Relaxed structures from a DFT study of SiMe3(NEt2) adsorbed on bare θ-TaN(0001), ending in Ta

They can include metastable forms and reference structures, such as a clean host or a free molecule. Learned potentials proposed many of the starting structures, and made any amorphous part.

A slab (C7H19N37SiTa48), relaxed in r2SCAN+rVV10 with the first 36 atoms held:
112
Lattice="10.1499 0 0 -5.0749 8.79 0 0 0 30" pbc="T T F"
Ta 0 0 5
Ta 5.075 0 5
Ta 2.537 1.465 5
Ta 7.612 1.465 5
Ta 0 2.93 5
Ta 5.075 2.93 5
Ta -2.537 4.395 5
Ta 2.537 4.395 5
Ta 0 5.86 5
Ta 5.075 5.86 5
Ta -2.537 7.325 5
Ta 2.537 7.325 5
N 3.383 0 6.44
N 8.458 0 6.44
N 0.846 1.465 6.44
N 5.921 1.465 6.44
N -1.692 2.93 6.44
N 3.383 2.93 6.44
N 0.846 4.395 6.44
N 5.921 4.395 6.44
N -1.692 5.86 6.44
N 3.383 5.86 6.44
N -4.229 7.325 6.44
N 0.846 7.325 6.44
Ta 0 0 7.88
Ta 5.075 0 7.88
Ta 2.537 1.465 7.88
Ta 7.612 1.465 7.88
Ta 0 2.93 7.88
Ta 5.075 2.93 7.88
Ta -2.537 4.395 7.88
Ta 2.537 4.395 7.88
Ta 0 5.86 7.88
Ta 5.075 5.86 7.88
Ta -2.537 7.325 7.88
Ta 2.537 7.325 7.88
N 3.383 -0.001 9.32
N 8.457 0 9.32
N 0.845 1.467 9.32
N 5.92 1.465 9.322
N 3.385 2.929 9.321
N 8.455 2.932 9.326
N 0.844 4.394 9.322
N 5.924 4.393 9.327
N -1.694 5.856 9.325
N 3.384 5.859 9.32
N 0.844 7.322 9.321
N 5.92 7.324 9.32
Ta -0.002 0.003 10.762
Ta 2.539 1.466 10.764
Ta 7.61 1.467 10.77
Ta -0.004 2.935 10.77
Ta 5.079 2.928 10.774
Ta -2.537 4.394 10.789
Ta 2.541 4.396 10.765
Ta -0.004 5.855 10.77
Ta 5.079 5.86 10.768
Ta -2.539 7.322 10.767
Ta 2.537 7.324 10.762
Ta -0.001 8.789 10.765
N 0.842 1.473 12.168
N 5.918 1.458 12.182
N 3.39 2.927 12.177
N 8.451 2.932 12.2
N 0.854 4.392 12.175
N 5.928 4.391 12.201
N -1.698 5.855 12.197
N 3.39 5.862 12.169
N -4.233 7.331 12.17
N 0.841 7.315 12.17
N -1.696 8.789 12.167
N 3.379 8.787 12.169
Ta -0.009 0.014 13.632
Ta 7.612 1.429 13.646
Ta 2.525 1.477 13.637
Ta 0.026 2.909 13.64
Ta 2.558 4.392 13.634
Ta 0.019 5.882 13.647
Ta 5.068 5.877 13.64
Ta 2.536 7.311 13.633
Ta -2.539 7.367 13.632
Ta -0.006 8.764 13.636
Ta 5.072 2.92 13.671
Ta 7.586 4.394 13.754
H -0.512 3.635 15.754
H -0.52 5.475 15.771
H 4.955 3.582 15.904
H 5.331 5.707 16.002
H -2.359 6.646 16.137
H 7.776 0.968 16.163
N -2.329 4.55 16.245
C -0.847 4.542 16.292
H 5.125 1.869 16.41
C 5.291 2.904 16.719
C -2.789 5.869 16.792
C 5.863 6.05 16.903
C 8.049 1.588 17.031
H 9.133 1.704 17.007
H 5.634 7.108 17.027
Si 7.077 3.168 17.192
H 0.957 4.65 17.397
H 4.6 3.126 17.538
C -0.106 4.547 17.625
H 5.426 5.495 17.734
H -2.347 6.027 17.782
H 7.794 0.979 17.907
H -0.246 3.615 18.171
H -0.399 5.383 18.26
C 7.106 3.6 19.026
H 6.628 4.548 19.274
H 6.544 2.814 19.541
H -2.041 3.609 19.453

A slab (C7H19N37SiTa48), relaxed in r2SCAN+rVV10 with the first 36 atoms held:
112
Lattice="10.1499 0 0 -5.0749 8.79 0 0 0 30" pbc="T T F"
Ta 0 0 5
Ta 5.075 0 5
Ta 2.537 1.465 5
Ta 7.612 1.465 5
Ta 0 2.93 5
Ta 5.075 2.93 5
Ta -2.537 4.395 5
Ta 2.537 4.395 5
Ta 0 5.86 5
Ta 5.075 5.86 5
Ta -2.537 7.325 5
Ta 2.537 7.325 5
N 3.383 0 6.44
N 8.458 0 6.44
N 0.846 1.465 6.44
N 5.921 1.465 6.44
N -1.692 2.93 6.44
N 3.383 2.93 6.44
N 0.846 4.395 6.44
N 5.921 4.395 6.44
N -1.692 5.86 6.44
N 3.383 5.86 6.44
N -4.229 7.325 6.44
N 0.846 7.325 6.44
Ta 0 0 7.88
Ta 5.075 0 7.88
Ta 2.537 1.465 7.88
Ta 7.612 1.465 7.88
Ta 0 2.93 7.88
Ta 5.075 2.93 7.88
Ta -2.537 4.395 7.88
Ta 2.537 4.395 7.88
Ta 0 5.86 7.88
Ta 5.075 5.86 7.88
Ta -2.537 7.325 7.88
Ta 2.537 7.325 7.88
N 8.458 -0.001 9.32
N 0.846 1.463 9.32
N 5.92 1.464 9.32
N -1.693 2.933 9.322
N 3.383 2.929 9.32
N 0.844 4.396 9.321
N 5.924 4.395 9.323
N -1.694 5.86 9.329
N 3.384 5.86 9.319
N -4.225 7.324 9.325
N 0.843 7.323 9.321
N -1.694 8.784 9.325
Ta 0.003 0 10.766
Ta 2.537 1.461 10.764
Ta 7.611 1.467 10.764
Ta -0.001 2.933 10.764
Ta 5.077 2.929 10.765
Ta -2.538 4.397 10.781
Ta 2.538 4.396 10.761
Ta -0.003 5.86 10.775
Ta 5.081 5.86 10.768
Ta -2.539 7.321 10.791
Ta 2.537 7.325 10.762
Ta -0.004 8.786 10.766
N 8.457 0 12.164
N 0.843 1.468 12.165
N 5.917 1.46 12.169
N 3.383 2.927 12.164
N 8.455 2.931 12.184
N 0.848 4.397 12.176
N 5.921 4.391 12.185
N -1.694 5.857 12.219
N 3.387 5.86 12.168
N -4.226 7.327 12.195
N 0.845 7.322 12.174
N -1.7 8.783 12.187
Ta 5.085 0.012 13.631
Ta 10.126 0.012 13.637
Ta 7.617 1.448 13.632
Ta 2.536 1.48 13.632
Ta 0.014 2.908 13.627
Ta 5.053 2.924 13.634
Ta 2.547 4.388 13.629
Ta 5.036 5.862 13.632
Ta 2.541 7.328 13.631
Ta 7.616 4.364 13.701
Ta 0.029 5.862 13.664
Ta -2.537 7.337 13.764
H 6.757 4.71 15.685
H -1.771 3.867 15.873
H 0.419 5.407 15.936
H 5.164 6.118 16.045
H -0.735 8.6 16.001
H 2.868 0.78 16.141
H -4.293 8.585 16.238
N -2.501 7.502 16.334
C -2.541 4.485 16.384
C -1.664 8.717 16.578
C 0.083 5.967 16.837
H 0.597 6.927 16.842
C -3.865 7.801 16.882
C 5.32 6.643 16.997
H 7.141 3.821 17.116
Si -1.762 6.025 17.084
H 4.341 7.032 17.281
H 0.497 5.361 17.653
H 5.622 5.895 17.731
H -3.759 8.247 17.878
C 3.804 0.29 18.008
H 4.279 1.272 17.972
H -0.546 8.38 18.423
H 2.954 0.355 18.687
C -2.045 6.023 18.95
H -1.98 4.988 19.298
H -3.015 6.408 19.264
H -1.278 6.589 19.48

A slab (C7H19N37SiTa48), relaxed in r2SCAN+rVV10 with the first 36 atoms held:
112
Lattice="10.1499 0 0 -5.0749 8.79 0 0 0 30" pbc="T T F"
Ta 0 0 5
Ta 5.075 0 5
Ta 2.537 1.465 5
Ta 7.612 1.465 5
Ta 0 2.93 5
Ta 5.075 2.93 5
Ta -2.537 4.395 5
Ta 2.537 4.395 5
Ta 0 5.86 5
Ta 5.075 5.86 5
Ta -2.537 7.325 5
Ta 2.537 7.325 5
N 3.383 0 6.44
N 8.458 0 6.44
N 0.846 1.465 6.44
N 5.921 1.465 6.44
N -1.692 2.93 6.44
N 3.383 2.93 6.44
N 0.846 4.395 6.44
N 5.921 4.395 6.44
N -1.692 5.86 6.44
N 3.383 5.86 6.44
N -4.229 7.325 6.44
N 0.846 7.325 6.44
Ta 0 0 7.88
Ta 5.075 0 7.88
Ta 2.537 1.465 7.88
Ta 7.612 1.465 7.88
Ta 0 2.93 7.88
Ta 5.075 2.93 7.88
Ta -2.537 4.395 7.88
Ta 2.537 4.395 7.88
Ta 0 5.86 7.88
Ta 5.075 5.86 7.88
Ta -2.537 7.325 7.88
Ta 2.537 7.325 7.88
N 8.457 0.003 9.321
N 0.843 1.466 9.32
N 5.923 1.466 9.322
N 3.384 2.929 9.318
N 8.455 2.931 9.33
N 0.843 4.392 9.321
N 5.925 4.394 9.325
N -1.695 5.855 9.326
N 3.383 5.86 9.319
N -4.228 7.323 9.32
N 0.845 7.324 9.319
N -1.693 8.787 9.32
Ta 0 0.003 10.764
Ta 2.537 1.465 10.76
Ta 7.611 1.468 10.78
Ta -0.004 2.931 10.775
Ta 5.081 2.93 10.767
Ta 2.537 4.394 10.76
Ta 7.611 4.392 10.795
Ta -0.004 5.856 10.766
Ta 5.079 5.86 10.766
Ta -2.539 7.32 10.769
Ta 2.536 7.327 10.761
Ta 0.001 8.789 10.763
N 8.455 0 12.177
N 0.847 1.47 12.174
N 5.922 1.462 12.183
N 3.387 2.929 12.163
N 8.453 2.928 12.221
N 0.846 4.391 12.173
N 5.923 4.395 12.197
N -1.701 5.857 12.2
N 3.383 5.859 12.159
N -4.23 7.328 12.172
N 0.844 7.319 12.165
N -1.694 8.785 12.165
Ta 2.547 1.462 13.622
Ta 5.034 2.93 13.634
Ta 2.545 4.397 13.628
Ta 0.02 5.872 13.623
Ta 5.04 5.872 13.632
Ta 2.547 7.307 13.629
Ta -0.018 8.783 13.625
Ta 5.079 8.775 13.623
Ta 7.617 1.429 13.698
Ta 0.026 2.923 13.668
Ta -2.528 7.351 13.664
Ta -2.539 4.402 13.773
H 6.744 1.614 15.676
H -3.088 7.011 15.736
H 0.436 3.544 15.839
H 8.369 0.802 15.904
H 5.159 3 15.998
H -0.779 5.58 16.218
N -2.578 4.484 16.314
H 5.72 5.497 16.338
C 7.601 1.438 16.386
H -1.589 7.766 16.422
C -2.35 7.004 16.579
H 0.461 2.04 16.803
C 0.052 3.052 16.763
C -1.724 5.638 16.769
C 6.21 4.699 16.909
Si 8.359 3.006 17.026
C 5.279 3.509 16.966
H 7.127 0.809 17.146
H 4.282 3.858 17.238
H -2.979 7.307 17.419
H 0.536 3.644 17.547
H 5.589 2.745 17.679
H -1.488 5.515 17.837
H 6.34 5.076 17.934
C 8.133 3.037 18.897
H 7.095 2.973 19.227
H 8.652 2.159 19.294
H -1.565 3.91 19.372

A slab (C7H19N37SiTa48), relaxed in r2SCAN+rVV10 with the first 36 atoms held:
112
Lattice="10.1499 0 0 -5.0749 8.79 0 0 0 30" pbc="T T F"
Ta 0 0 5
Ta 5.075 0 5
Ta 2.537 1.465 5
Ta 7.612 1.465 5
Ta 0 2.93 5
Ta 5.075 2.93 5
Ta -2.537 4.395 5
Ta 2.537 4.395 5
Ta 0 5.86 5
Ta 5.075 5.86 5
Ta -2.537 7.325 5
Ta 2.537 7.325 5
N 3.383 0 6.44
N 8.458 0 6.44
N 0.846 1.465 6.44
N 5.921 1.465 6.44
N -1.692 2.93 6.44
N 3.383 2.93 6.44
N 0.846 4.395 6.44
N 5.921 4.395 6.44
N -1.692 5.86 6.44
N 3.383 5.86 6.44
N -4.229 7.325 6.44
N 0.846 7.325 6.44
Ta 0 0 7.88
Ta 5.075 0 7.88
Ta 2.537 1.465 7.88
Ta 7.612 1.465 7.88
Ta 0 2.93 7.88
Ta 5.075 2.93 7.88
Ta -2.537 4.395 7.88
Ta 2.537 4.395 7.88
Ta 0 5.86 7.88
Ta 5.075 5.86 7.88
Ta -2.537 7.325 7.88
Ta 2.537 7.325 7.88
N 3.382 0 9.319
N 0.845 1.466 9.321
N 5.92 1.465 9.318
N -1.69 2.93 9.32
N 3.381 2.934 9.325
N 0.85 4.393 9.326
N 5.918 4.396 9.322
N -1.692 5.859 9.319
N 3.382 5.855 9.329
N 0.848 7.322 9.32
N 5.918 7.321 9.321
N 3.382 8.787 9.32
Ta 5.075 0 10.76
Ta 2.535 1.469 10.767
Ta 7.613 1.464 10.76
Ta 0.004 2.929 10.771
Ta 5.072 2.935 10.768
Ta -2.538 4.397 10.764
Ta 2.539 4.393 10.795
Ta 0.005 5.858 10.767
Ta 5.071 5.856 10.778
Ta -2.539 7.323 10.761
Ta 2.537 7.32 10.773
Ta 5.072 8.788 10.763
N 0.842 1.462 12.175
N 5.919 1.466 12.163
N -1.688 2.929 12.168
N 3.381 2.931 12.198
N 0.851 4.386 12.202
N 5.922 4.395 12.184
N -1.688 5.861 12.166
N 3.385 5.854 12.217
N 0.845 7.326 12.171
N 5.918 7.319 12.174
N -1.696 8.788 12.159
N 3.377 8.786 12.17
Ta 5.068 0.002 13.629
Ta 2.544 1.427 13.631
Ta 7.605 1.466 13.623
Ta 5.099 2.893 13.638
Ta -2.526 4.384 13.628
Ta -0.025 5.871 13.627
Ta -2.532 7.338 13.629
Ta -5.069 8.789 13.621
Ta -0.031 2.926 13.672
Ta 5.096 5.884 13.692
Ta 2.529 7.346 13.657
Ta 2.531 4.396 13.773
H 0.64 2.543 15.661
H 5.382 5.103 15.709
H 5.004 3.07 15.956
H 5.232 6.889 16.044
H 1.808 7.408 15.97
H 2.573 2.158 16.286
H -0.824 3.439 16.283
N 2.491 4.271 16.316
H 0.632 5.261 16.26
C 0.211 3.167 16.494
C 5.084 5.884 16.464
C 1.061 4.39 16.767
C 4.511 2.796 16.901
C 3.01 2.977 16.873
C 2.345 7.243 16.923
H 4.743 1.745 17.071
Si 3.347 5.683 17.09
H 2.996 8.107 17.083
H 5.855 5.746 17.228
H 0.215 2.443 17.313
H 5.004 3.394 17.669
H 1.552 7.271 17.678
H 1.039 4.593 17.849
H 2.631 2.865 17.899
C 3.442 5.379 18.949
H 4.052 4.522 19.236
H 2.462 5.268 19.418
H 3.904 6.267 19.392

A slab (C7H19N37SiTa48), relaxed in r2SCAN+rVV10 with the first 36 atoms held:
112
Lattice="10.1499 0 0 -5.0749 8.79 0 0 0 30" pbc="T T F"
Ta 0 0 5
Ta 5.075 0 5
Ta 2.537 1.465 5
Ta 7.612 1.465 5
Ta 0 2.93 5
Ta 5.075 2.93 5
Ta -2.537 4.395 5
Ta 2.537 4.395 5
Ta 0 5.86 5
Ta 5.075 5.86 5
Ta -2.537 7.325 5
Ta 2.537 7.325 5
N 3.383 0 6.44
N 8.458 0 6.44
N 0.846 1.465 6.44
N 5.921 1.465 6.44
N -1.692 2.93 6.44
N 3.383 2.93 6.44
N 0.846 4.395 6.44
N 5.921 4.395 6.44
N -1.692 5.86 6.44
N 3.383 5.86 6.44
N -4.229 7.325 6.44
N 0.846 7.325 6.44
Ta 0 0 7.88
Ta 5.075 0 7.88
Ta 2.537 1.465 7.88
Ta 7.612 1.465 7.88
Ta 0 2.93 7.88
Ta 5.075 2.93 7.88
Ta -2.537 4.395 7.88
Ta 2.537 4.395 7.88
Ta 0 5.86 7.88
Ta 5.075 5.86 7.88
Ta -2.537 7.325 7.88
Ta 2.537 7.325 7.88
N 3.382 -0.001 9.318
N 8.456 0.002 9.322
N 0.841 1.47 9.323
N 5.923 1.464 9.322
N -1.692 2.93 9.334
N 3.384 2.931 9.32
N 0.842 4.391 9.328
N 5.926 4.394 9.326
N -1.692 5.854 9.329
N 3.385 5.859 9.322
N 0.845 7.321 9.32
N 5.92 7.324 9.318
Ta 10.146 0.004 10.76
Ta 2.536 1.47 10.757
Ta 7.614 1.464 10.776
Ta -0.004 2.931 10.789
Ta 5.08 2.929 10.763
Ta -2.535 4.391 10.792
Ta 2.537 4.392 10.766
Ta -0.002 5.853 10.775
Ta 5.079 5.86 10.765
Ta -2.54 7.326 10.757
Ta 2.537 7.322 10.76
Ta 0 8.786 10.758
N 3.382 0.007 12.154
N 0.847 1.47 12.183
N 5.908 1.453 12.179
N 3.391 2.931 12.174
N 8.464 2.912 12.236
N 0.85 4.386 12.202
N 5.915 4.394 12.195
N -1.697 5.87 12.208
N 3.387 5.855 12.177
N 0.85 7.32 12.17
N 5.913 7.332 12.159
N 3.385 8.777 12.177
Ta 5.048 0.009 13.621
Ta 2.546 1.471 13.617
Ta 5.072 2.933 13.629
Ta 2.562 4.401 13.64
Ta 0.043 5.911 13.642
Ta 5.055 5.861 13.641
Ta 2.543 7.297 13.628
Ta -2.567 7.38 13.643
Ta -5.062 8.772 13.622
Ta 7.566 1.422 13.687
Ta 7.584 4.405 13.69
Ta 0.056 2.859 13.753
H -0.74 4.367 14.503
C -1.779 6.146 15.143
H 7.03 0.307 15.392
H -2.334 7.045 15.589
Si 8.241 2.686 15.891
H -0.081 0.5 16.055
H 2.449 3.586 16.1
H -1.385 5.726 16.061
C 7.433 0.985 16.232
N -0.086 2.596 16.156
H 1.48 1.21 16.409
H 0.155 4.641 16.531
C 0.413 1.292 16.645
H 8.097 0.318 16.781
H 6.531 1.187 16.812
C 0.47 3.703 16.988
C 1.982 3.716 17.089
H 6.438 3.731 17.187
C 7.517 3.669 17.341
H -2.259 4.683 17.461
H 2.316 4.671 17.496
H 2.374 2.916 17.72
H 0.032 3.664 17.992
C 0.185 1.009 18.125
H 7.708 3.121 18.27
H -4.633 8.758 18.331
H 9.295 1.163 18.418
H 0.81 1.636 18.762

A slab (C7H19N37SiTa48), relaxed in r2SCAN+rVV10 with the first 36 atoms held:
112
Lattice="10.1499 0 0 -5.0749 8.79 0 0 0 30" pbc="T T F"
Ta 0 0 5
Ta 5.075 0 5
Ta 2.537 1.465 5
Ta 7.612 1.465 5
Ta 0 2.93 5
Ta 5.075 2.93 5
Ta -2.537 4.395 5
Ta 2.537 4.395 5
Ta 0 5.86 5
Ta 5.075 5.86 5
Ta -2.537 7.325 5
Ta 2.537 7.325 5
N 3.383 0 6.44
N 8.458 0 6.44
N 0.846 1.465 6.44
N 5.921 1.465 6.44
N -1.692 2.93 6.44
N 3.383 2.93 6.44
N 0.846 4.395 6.44
N 5.921 4.395 6.44
N -1.692 5.86 6.44
N 3.383 5.86 6.44
N -4.229 7.325 6.44
N 0.846 7.325 6.44
Ta 0 0 7.88
Ta 5.075 0 7.88
Ta 2.537 1.465 7.88
Ta 7.612 1.465 7.88
Ta 0 2.93 7.88
Ta 5.075 2.93 7.88
Ta -2.537 4.395 7.88
Ta 2.537 4.395 7.88
Ta 0 5.86 7.88
Ta 5.075 5.86 7.88
Ta -2.537 7.325 7.88
Ta 2.537 7.325 7.88
N 8.455 0.002 9.325
N 0.847 1.464 9.318
N 5.922 1.468 9.328
N 3.39 2.93 9.323
N 8.451 2.931 9.33
N 0.844 4.394 9.318
N 5.921 4.394 9.333
N -1.696 5.854 9.327
N 3.385 5.861 9.322
N 0.845 7.322 9.322
N 5.919 7.322 9.322
N -1.689 8.787 9.32
Ta 0 0.003 10.759
Ta 2.545 1.464 10.755
Ta 7.61 1.47 10.783
Ta -0.005 2.929 10.759
Ta 5.078 2.933 10.785
Ta 2.542 4.396 10.756
Ta 7.607 4.395 10.793
Ta -0.004 5.853 10.762
Ta 5.075 5.86 10.774
Ta -2.54 7.319 10.762
Ta 2.535 7.325 10.765
Ta 0.004 8.789 10.764
N 0.862 1.47 12.151
N 5.903 1.466 12.2
N -1.696 2.946 12.204
N 3.378 2.93 12.179
N 0.853 4.392 12.161
N 5.919 4.407 12.24
N -1.698 5.853 12.205
N 3.382 5.862 12.176
N -4.229 7.335 12.173
N 0.837 7.312 12.168
N -1.683 8.779 12.165
N 3.384 8.783 12.2
Ta 0.033 -0.001 13.623
Ta 2.527 1.458 13.617
Ta 0.064 2.928 13.597
Ta 2.514 4.387 13.61
Ta 0.01 5.859 13.632
Ta -2.514 7.354 13.624
Ta -0.024 8.741 13.631
Ta 7.599 1.462 13.661
Ta 5.056 2.897 13.711
Ta 5.066 5.89 13.672
Ta 2.526 7.297 13.655
Ta 7.591 4.427 13.784
H -1.525 2.749 14.704
C 3.457 8.622 15.079
H 5.619 6.693 15.531
H 2.839 7.873 15.658
H 3.983 3.065 15.752
H 9.216 0.208 15.854
Si 6.61 2.76 15.929
H 4.728 5.121 15.987
N 7.46 4.392 16.168
C 5.395 5.914 16.323
H -0.798 3.479 16.398
H -0.783 5.229 16.379
C 4.797 2.826 16.485
C -1.32 4.357 16.781
H 4.552 1.829 16.854
C 6.714 5.451 16.895
H -2.766 6.322 16.949
H 4.84 6.495 17.064
H 6.864 0.648 17.172
C 7.275 1.649 17.311
H 4.682 3.553 17.294
H 8.36 1.574 17.357
H 6.547 5.116 17.926
H 6.908 2.037 18.267
C -1.219 4.373 18.303
H -0.173 4.198 18.562
H -1.503 5.333 18.732
H -1.812 3.592 18.777

A slab (C7H19N37SiTa48), relaxed in rev-vdW-DF2 with the first 36 atoms held:
112
Lattice="10.1844 0 0 -5.0922 8.8199 0 0 0 30.102" pbc="T T F"
Ta 0 0 5.017
Ta 5.092 0 5.017
Ta 2.546 1.47 5.017
Ta 7.638 1.47 5.017
Ta 0 2.94 5.017
Ta 5.092 2.94 5.017
Ta -2.546 4.41 5.017
Ta 2.546 4.41 5.017
Ta 0 5.88 5.017
Ta 5.092 5.88 5.017
Ta -2.546 7.35 5.017
Ta 2.546 7.35 5.017
N 3.394 0 6.462
N 8.487 0 6.462
N 0.849 1.47 6.462
N 5.941 1.47 6.462
N -1.698 2.94 6.462
N 3.395 2.94 6.462
N 0.849 4.41 6.462
N 5.941 4.41 6.462
N -1.698 5.88 6.462
N 3.394 5.88 6.462
N -4.243 7.35 6.462
N 0.849 7.35 6.462
Ta 0 0 7.907
Ta 5.092 0 7.907
Ta 2.546 1.47 7.907
Ta 7.638 1.47 7.907
Ta 0 2.94 7.907
Ta 5.092 2.94 7.907
Ta -2.546 4.41 7.907
Ta 2.546 4.41 7.907
Ta 0 5.88 7.907
Ta 5.092 5.88 7.907
Ta -2.546 7.35 7.907
Ta 2.546 7.35 7.907
N 3.395 -0.001 9.353
N 8.486 0 9.352
N 0.847 1.472 9.353
N 5.941 1.47 9.354
N 3.396 2.94 9.353
N 8.485 2.942 9.358
N 0.847 4.41 9.354
N 5.945 4.409 9.358
N -1.699 5.876 9.358
N 3.395 5.879 9.352
N -4.243 7.349 9.352
N 0.847 7.348 9.353
Ta -0.001 0.002 10.8
Ta 2.547 1.472 10.8
Ta 7.637 1.472 10.806
Ta -0.004 2.945 10.807
Ta 5.096 2.939 10.807
Ta -2.545 4.409 10.824
Ta 2.548 4.41 10.801
Ta -0.004 5.875 10.807
Ta 5.096 5.88 10.804
Ta -2.547 7.348 10.805
Ta 2.546 7.349 10.8
Ta 0 8.819 10.802
N 3.392 0.002 12.211
N 0.845 1.476 12.211
N 5.939 1.465 12.22
N 3.402 2.938 12.215
N 8.479 2.944 12.243
N 0.854 4.407 12.22
N 5.951 4.407 12.239
N -1.705 5.873 12.241
N 3.401 5.881 12.211
N 0.844 7.34 12.213
N 5.937 7.355 12.212
N 3.392 8.816 12.212
Ta 10.175 0.008 13.679
Ta 7.638 1.442 13.683
Ta 2.542 1.481 13.682
Ta 0.027 2.915 13.682
Ta 5.091 2.936 13.694
Ta 2.567 4.406 13.678
Ta 0.019 5.903 13.69
Ta 5.084 5.889 13.679
Ta 2.545 7.338 13.678
Ta -2.549 7.387 13.677
Ta -0.006 8.806 13.682
Ta 7.605 4.405 13.797
H -0.466 3.685 15.82
H -0.513 5.538 15.792
H 5.006 3.514 16.141
H 5.371 5.734 16.129
H -2.368 6.687 16.182
H 7.973 1.03 16.298
N -2.293 4.587 16.348
C -0.808 4.604 16.354
H 5.235 1.833 16.699
C -2.764 5.914 16.877
C 5.39 2.887 16.973
C 5.92 6.075 17.029
C 8.207 1.631 17.195
H -0.887 1.776 17.207
H 5.684 7.14 17.166
Si 7.2 3.201 17.359
H 1.046 4.781 17.388
C -0.015 4.67 17.661
H 4.746 3.118 17.839
H 5.508 5.513 17.878
H -2.287 6.113 17.854
H 7.939 1.001 18.063
H -0.119 3.751 18.252
H -0.297 5.532 18.279
C 7.294 3.678 19.19
H 6.804 4.631 19.432
H -1.865 3.714 19.581
H 6.76 2.891 19.749

A slab (C7H19N37SiTa48), relaxed in vdW-DF2 with the first 36 atoms held:
112
Lattice="10.427 0 0 -5.2135 9.03 0 0 0 30.819" pbc="T T F"
Ta 0 0 5.137
Ta 5.214 0 5.137
Ta 2.606 1.505 5.137
Ta 7.82 1.505 5.137
Ta 0 3.01 5.137
Ta 5.214 3.01 5.137
Ta -2.606 4.515 5.137
Ta 2.606 4.515 5.137
Ta 0 6.02 5.137
Ta 5.213 6.02 5.137
Ta -2.606 7.525 5.137
Ta 2.606 7.525 5.137
N 3.475 0 6.616
N 8.689 0 6.616
N 0.869 1.505 6.616
N 6.083 1.505 6.616
N -1.738 3.01 6.616
N 3.475 3.01 6.616
N 0.869 4.515 6.616
N 6.083 4.515 6.616
N -1.738 6.02 6.616
N 3.475 6.02 6.616
N -4.345 7.525 6.616
N 0.869 7.525 6.616
Ta 0 0 8.095
Ta 5.214 0 8.095
Ta 2.606 1.505 8.095
Ta 7.82 1.505 8.095
Ta 0 3.01 8.095
Ta 5.214 3.01 8.095
Ta -2.606 4.515 8.095
Ta 2.606 4.515 8.095
Ta 0 6.02 8.095
Ta 5.213 6.02 8.095
Ta -2.606 7.525 8.095
Ta 2.606 7.525 8.095
N 3.475 -0.001 9.576
N 8.688 -0.001 9.577
N 0.869 1.504 9.576
N 6.082 1.504 9.577
N -1.738 3.01 9.576
N 3.475 3.009 9.577
N 0.868 4.515 9.577
N 6.082 4.515 9.577
N -1.738 6.019 9.577
N 3.475 6.019 9.577
N -4.345 7.524 9.576
N 0.868 7.524 9.577
Ta 0 0 11.064
Ta 5.213 0 11.064
Ta 2.607 1.506 11.063
Ta 7.82 1.505 11.063
Ta 0 3.011 11.063
Ta 5.213 3.01 11.064
Ta -2.607 4.515 11.065
Ta 2.606 4.516 11.064
Ta -0.001 6.02 11.067
Ta 5.213 6.02 11.063
Ta -2.606 7.525 11.064
Ta 2.607 7.525 11.065
N 3.474 0 12.502
N 0.868 1.504 12.501
N 6.081 1.503 12.501
N 3.474 3.009 12.502
N 8.688 3.009 12.502
N 0.866 4.515 12.505
N 6.082 4.513 12.502
N -1.738 6.018 12.505
N 3.475 6.019 12.502
N 0.866 7.521 12.506
N 6.082 7.523 12.501
N 3.475 9.029 12.502
Ta 5.214 0.004 14.021
Ta 2.604 1.503 14.022
Ta 7.821 1.502 14.021
Ta 0.002 3.002 14.015
Ta 5.211 3.007 14.022
Ta 2.607 4.508 14.02
Ta 7.813 4.513 14.023
Ta -0.001 6.022 14.04
Ta 5.211 6.016 14.021
Ta -2.615 7.526 14.018
Ta 2.608 7.525 14.021
Ta 5.211 9.027 14.023
H -0.359 6.193 16.549
H 7.037 2.731 17.307
H 0.307 4.767 17.343
H -2.269 7.185 17.291
H 6.131 5.662 17.359
C -0.251 5.682 17.538
H -0.236 2.429 17.637
N -1.597 5.34 18.018
H 1.574 6.772 17.98
C 6.454 6.255 18.218
C -2.464 6.54 18.16
H 5.912 7.204 18.2
C 7.023 2.899 18.388
C 0.593 6.612 18.438
H 6.088 3.405 18.634
H 0.123 7.589 18.57
C -0.373 2.7 18.688
H 7.007 1.917 18.875
Si -1.859 3.845 18.946
H -2.183 7.131 19.046
H 0.566 3.123 19.055
H 6.166 5.728 19.131
H -0.551 1.771 19.24
H 0.74 6.163 19.424
C -2.02 4.239 20.798
H -2.844 4.928 21.002
H -1.104 4.696 21.183
H 8.221 3.327 21.375
